Relaxed point defects in Hf5ZrN5 (C2/m)

Each is one defect in a periodic cell, named by the atoms that it adds and removes. Nearby atoms may have rearranged, and its site needn't be the most stable one. Unless it was free, the lattice is the bulk crystal's, which may come from another functional.

One N vacancy (Hf30N29Zr6), relaxed in r2SCAN:
65
Lattice="-3.0138 6.8659 -6.0435 -6.0276 0 -12.0871 -10.1001 0 -0.0016" pbc="T T T"
N -13.039 4.573 -16.099
Hf -8.025 4.59 -16.09
Zr -15.117 4.573 -15.107
N -10.056 4.567 -15.106
Hf -12.081 4.587 -14.108
N -7.055 4.567 -14.12
Hf -14.075 2.297 -13.106
N -9.043 2.277 -13.08
Hf -9.012 4.549 -13.102
N -14.09 4.574 -13.083
Hf -6.026 0 -12.084
Hf -11.075 2.299 -12.083
Hf -6.043 4.595 -12.096
Hf -13.132 0 -11.074
N -8.07 0 -11.097
N -13.12 2.282 -11.098
Hf -8.063 2.296 -11.065
Hf -13.127 4.565 -11.077
N -8.06 4.568 -11.085
N -15.071 0 -10.078
N -10.025 2.293 -10.056
N -15.087 4.579 -10.065
Hf -10.061 4.591 -10.083
Hf -10.053 0 -10.044
Hf -5.011 2.276 -10.047
N -12.087 0 -9.077
Zr -7.053 0 -9.088
Zr -12.103 2.292 -9.063
N -7.042 2.299 -9.063
N -12.096 4.582 -9.059
Zr -7.051 4.568 -9.076
Hf -14.082 0 -8.088
N -9.102 0 -8.066
Hf -9.067 2.279 -8.064
N -4.042 2.299 -8.077
N -9.117 4.575 -8.081
Hf -4.033 4.575 -8.073
Hf -11.05 0 -7.06
Hf -5.999 2.317 -7.059
Hf -11.061 4.569 -7.063
N -11.076 2.292 -7.04
N -6.029 4.589 -7.037
Hf -3.029 2.271 -6.053
Hf -8.103 0 -6.019
Hf -8.062 4.567 -6.04
N -10.107 4.584 -5.055
N -10.124 0 -5.042
Hf -5.066 0 -5.018
Hf -10.113 2.301 -5.034
N -5.046 2.298 -5.041
Hf -5.049 4.57 -5.021
Hf -12.092 0 -4.02
N -7.034 0 -4.003
N -12.073 2.286 -4.021
Hf -7.047 2.275 -4.039
Zr -9.079 0 -3.034
N -4.036 0 -3.02
N -9.082 2.284 -3.016
Zr -4.037 2.297 -3.033
Hf -6.077 0 -2.036
N -1.042 0 -2.027
N -6.103 2.291 -2.037
Hf -1.02 2.291 -2.029
N -8.064 0 -1
Hf -2.998 0 -1.009
